Relaxed structures: Fm-3m SrCl2(111) on Fm-3m Mg2Si(110)

5 cells of SrCl2(111) on 4 of Mg2Si(110), with [1-21] along [1-10]; the film is strained by +4.9% and +2.7% in the plane and −4.1% along its normal. The learned potential PET-MAD placed the film on the substrate, for up to three pairs of terminations. DFT then relaxed up to 6 Å on each side of the interface, with the rest of the substrate held and the rest of the film rigid, and the same atoms of each slab alone.

The interface (50 Cl, 80 Mg, 40 Si and 25 Sr atoms), relaxed in r2SCAN+rVV10:
195
Lattice="-8.9404 0 0 -4.4702 -12.6436 0 0 0 53.76" pbc="T T F"
Si -11.177 -9.483 7.011
Si -6.707 -9.483 7.011
Si -6.707 -3.162 7.011
Si -2.237 -3.162 7.011
Mg -8.941 -10.939 7.126
Mg -4.471 -10.939 7.126
Mg -8.941 -8.033 7.132
Mg -4.471 -8.033 7.132
Mg -8.941 -4.617 7.126
Mg -4.471 -4.617 7.126
Mg -8.941 -1.712 7.132
Mg -4.471 -1.712 7.132
Mg -11.174 -11.037 9.249
Mg -6.704 -11.037 9.249
Si -8.939 -6.321 9.228
Si -4.469 -6.321 9.228
Mg -6.704 -4.715 9.249
Mg -2.234 -4.715 9.249
Si -8.939 0.001 9.228
Si -4.469 0.001 9.228
Mg -11.174 -7.927 9.25
Mg -6.704 -7.927 9.25
Mg -6.704 -1.605 9.25
Mg -2.233 -1.605 9.25
Mg -8.94 -11.063 11.502
Mg -4.47 -11.063 11.502
Si -11.175 -9.483 11.502
Si -6.705 -9.483 11.502
Mg -8.94 -7.902 11.502
Mg -4.47 -7.902 11.502
Mg -8.94 -4.741 11.502
Mg -4.47 -4.741 11.502
Si -6.705 -3.161 11.502
Si -2.235 -3.161 11.502
Mg -8.94 -1.58 11.502
Mg -4.47 -1.58 11.502
Mg -11.175 -11.063 13.737
Mg -6.705 -11.063 13.737
Mg -11.175 -7.902 13.737
Mg -6.705 -7.902 13.737
Si -8.94 -6.322 13.737
Si -4.47 -6.322 13.737
Mg -6.705 -4.741 13.737
Mg -2.235 -4.741 13.737
Mg -6.705 -1.58 13.737
Mg -2.235 -1.58 13.737
Si -4.47 0 13.737
Si 0 0 13.737
Mg -8.94 -11.063 15.972
Mg -4.47 -11.063 15.972
Si -11.175 -9.483 15.972
Si -6.705 -9.483 15.972
Mg -8.94 -7.902 15.972
Mg -4.47 -7.902 15.972
Mg -8.94 -4.741 15.972
Mg -4.47 -4.741 15.972
Si -6.705 -3.161 15.972
Si -2.235 -3.161 15.972
Mg -8.94 -1.58 15.972
Mg -4.47 -1.58 15.972
Mg -11.175 -11.063 18.207
Mg -6.705 -11.063 18.207
Mg -11.175 -7.902 18.207
Mg -6.705 -7.902 18.207
Si -8.94 -6.322 18.207
Si -4.47 -6.322 18.207
Mg -6.705 -4.741 18.207
Mg -2.235 -4.741 18.207
Mg -6.705 -1.58 18.207
Mg -2.235 -1.58 18.207
Si -4.47 0 18.207
Si 0 0 18.207
Mg -8.94 -11.063 20.442
Mg -4.47 -11.063 20.442
Si -11.175 -9.483 20.442
Si -6.705 -9.483 20.442
Mg -8.94 -7.902 20.442
Mg -4.47 -7.902 20.442
Mg -8.94 -4.741 20.442
Mg -4.47 -4.741 20.442
Si -6.705 -3.161 20.442
Si -2.235 -3.161 20.442
Mg -8.94 -1.58 20.442
Mg -4.47 -1.58 20.442
Mg -11.168 -11.064 22.674
Mg -6.716 -11.067 22.675
Mg -11.177 -7.902 22.677
Mg -6.713 -7.902 22.674
Si -8.944 -6.315 22.673
Si -4.474 -6.33 22.673
Mg -6.707 -4.742 22.677
Mg -2.242 -4.742 22.675
Mg -6.698 -1.58 22.673
Mg -2.246 -1.577 22.675
Si -4.474 0 22.681
Si -0.002 0 22.662
Mg -4.452 -11.072 24.9
Si -11.169 -9.487 24.919
Si -6.724 -9.492 24.908
Mg -8.957 -7.88 24.918
Mg -4.482 -7.902 24.935
Mg -4.486 -4.764 24.918
Mg -8.952 -4.742 24.934
Si -6.699 -3.158 24.917
Si -2.254 -3.152 24.909
Mg -8.922 -1.572 24.9
Mg -8.956 -11.09 24.952
Mg -4.485 -1.554 24.952
Mg -6.667 -11.179 27.007
Mg -11.168 -7.787 27.033
Mg -6.759 -7.838 27.042
Mg -6.698 -4.858 27.032
Mg -2.288 -4.807 27.043
Mg -2.197 -1.467 27.01
Mg -11.201 -11.121 27.096
Mg -6.73 -1.523 27.092
Si -8.915 0 27.15
Si -4.495 -6.351 27.212
Si -8.965 -6.294 27.211
Si -4.471 0 27.323
Cl -6.491 -9.585 28.884
Cl -11.234 -9.322 28.946
Cl -6.765 -3.319 28.938
Cl -2.017 -3.061 28.889
Sr -8.933 -10.461 30.256
Sr -4.821 -7.509 30.323
Sr -9.295 -5.153 30.324
Sr -4.465 -2.193 30.255
Sr -0.046 -0.013 30.39
Cl -6.214 -0.005 30.982
Cl -3.281 -5.158 31.15
Cl -7.753 -7.504 31.151
Cl -2.82 -0.007 31.232
Cl -4.219 -10.044 31.467
Cl -8.675 -2.622 31.468
Cl -9.319 -10.096 33.135
Cl -4.847 -2.569 33.133
Cl -4.892 -7.444 33.327
Cl -9.364 -5.224 33.329
Cl -0.338 -0.013 33.532
Sr -12.315 -10.127 34.223
Sr -7.845 -7.598 34.223
Sr -3.374 -5.069 34.223
Sr -7.845 -2.54 34.223
Sr -3.374 -0.012 34.223
Cl -6.354 -10.127 35.133
Cl -10.824 -7.598 35.133
Cl -6.354 -5.07 35.133
Cl -1.884 -2.541 35.133
Cl -6.354 -0.012 35.133
Cl -12.317 -10.127 37.169
Cl -7.847 -7.598 37.169
Cl -3.377 -5.07 37.169
Cl -7.847 -2.541 37.169
Cl -3.377 -0.012 37.169
Sr -6.355 -10.127 38.079
Sr -10.825 -7.598 38.079
Sr -6.355 -5.069 38.079
Sr -1.885 -2.54 38.079
Sr -6.355 -0.012 38.079
Cl -9.334 -10.127 38.988
Cl -4.864 -7.598 38.988
Cl -9.334 -5.07 38.988
Cl -4.864 -2.541 38.988
Cl -0.394 -0.012 38.988
Cl -6.357 -10.127 41.024
Cl -10.827 -7.598 41.024
Cl -6.357 -5.07 41.024
Cl -1.887 -2.541 41.024
Cl -6.357 -0.012 41.024
Sr -9.335 -10.127 41.934
Sr -4.865 -7.598 41.934
Sr -9.335 -5.069 41.934
Sr -4.865 -2.54 41.934
Sr -0.394 -0.012 41.934
Cl -12.317 -10.127 42.835
Cl -7.847 -7.598 42.835
Cl -3.377 -5.07 42.835
Cl -7.847 -2.541 42.835
Cl -3.377 -0.012 42.835
Cl -9.38 -10.131 44.862
Cl -4.91 -7.602 44.862
Cl -9.38 -5.073 44.862
Cl -4.91 -2.545 44.862
Cl -0.44 -0.016 44.862
Sr -12.359 -10.133 45.755
Sr -7.888 -7.604 45.755
Sr -3.418 -5.075 45.755
Sr -7.889 -2.547 45.755
Sr -3.418 -0.018 45.755
Cl -6.409 -10.126 46.74
Cl -10.88 -7.598 46.74
Cl -6.409 -5.069 46.74
Cl -1.939 -2.54 46.74
Cl -6.409 -0.011 46.74

The strained slab of Fm-3m SrCl2(111) alone (50 Cl and 25 Sr atoms), relaxed in r2SCAN+rVV10:
75
Lattice="-8.9404 0 0 -4.4702 -12.6436 0 0 0 30.72" pbc="T T F"
Cl -6.364 -10.134 6.697
Cl -10.834 -7.606 6.697
Cl -6.364 -5.077 6.697
Cl -1.894 -2.548 6.697
Cl -6.364 -0.019 6.697
Sr -9.361 -10.133 7.685
Sr -4.891 -7.605 7.685
Sr -9.361 -5.076 7.685
Sr -4.891 -2.547 7.685
Sr -0.421 -0.018 7.685
Cl -12.34 -10.133 8.577
Cl -7.87 -7.605 8.577
Cl -3.4 -5.076 8.577
Cl -7.87 -2.547 8.577
Cl -3.4 -0.018 8.577
Cl -9.396 -10.133 10.606
Cl -4.926 -7.604 10.606
Cl -9.396 -5.075 10.606
Cl -4.926 -2.547 10.606
Cl -0.456 -0.018 10.606
Sr -12.376 -10.132 11.506
Sr -7.906 -7.604 11.506
Sr -3.436 -5.075 11.506
Sr -7.906 -2.546 11.506
Sr -3.436 -0.017 11.506
Cl -6.415 -10.133 12.416
Cl -10.885 -7.604 12.416
Cl -6.415 -5.075 12.416
Cl -1.945 -2.547 12.416
Cl -6.415 -0.018 12.416
Cl -12.378 -10.133 14.452
Cl -7.908 -7.604 14.452
Cl -3.438 -5.075 14.452
Cl -7.908 -2.547 14.452
Cl -3.438 -0.018 14.452
Sr -6.416 -10.132 15.362
Sr -10.886 -7.604 15.362
Sr -6.416 -5.075 15.362
Sr -1.946 -2.546 15.362
Sr -6.416 -0.017 15.362
Cl -9.395 -10.133 16.271
Cl -4.925 -7.604 16.271
Cl -9.395 -5.075 16.271
Cl -4.925 -2.547 16.271
Cl -0.455 -0.018 16.271
Cl -6.418 -10.133 18.307
Cl -10.888 -7.604 18.307
Cl -6.418 -5.075 18.307
Cl -1.948 -2.547 18.307
Cl -6.418 -0.018 18.307
Sr -9.396 -10.132 19.217
Sr -4.926 -7.604 19.217
Sr -9.396 -5.075 19.217
Sr -4.926 -2.546 19.217
Sr -0.455 -0.017 19.217
Cl -12.378 -10.133 20.118
Cl -7.908 -7.604 20.118
Cl -3.438 -5.075 20.118
Cl -7.908 -2.547 20.118
Cl -3.438 -0.018 20.118
Cl -9.441 -10.136 22.145
Cl -4.971 -7.608 22.145
Cl -9.441 -5.079 22.145
Cl -4.971 -2.55 22.145
Cl -0.501 -0.022 22.145
Sr -12.42 -10.139 23.038
Sr -7.949 -7.61 23.038
Sr -3.479 -5.081 23.038
Sr -7.95 -2.553 23.038
Sr -3.479 -0.024 23.038
Cl -6.47 -10.132 24.023
Cl -10.941 -7.603 24.023
Cl -6.47 -5.075 24.023
Cl -2 -2.546 24.023
Cl -6.47 -0.017 24.023
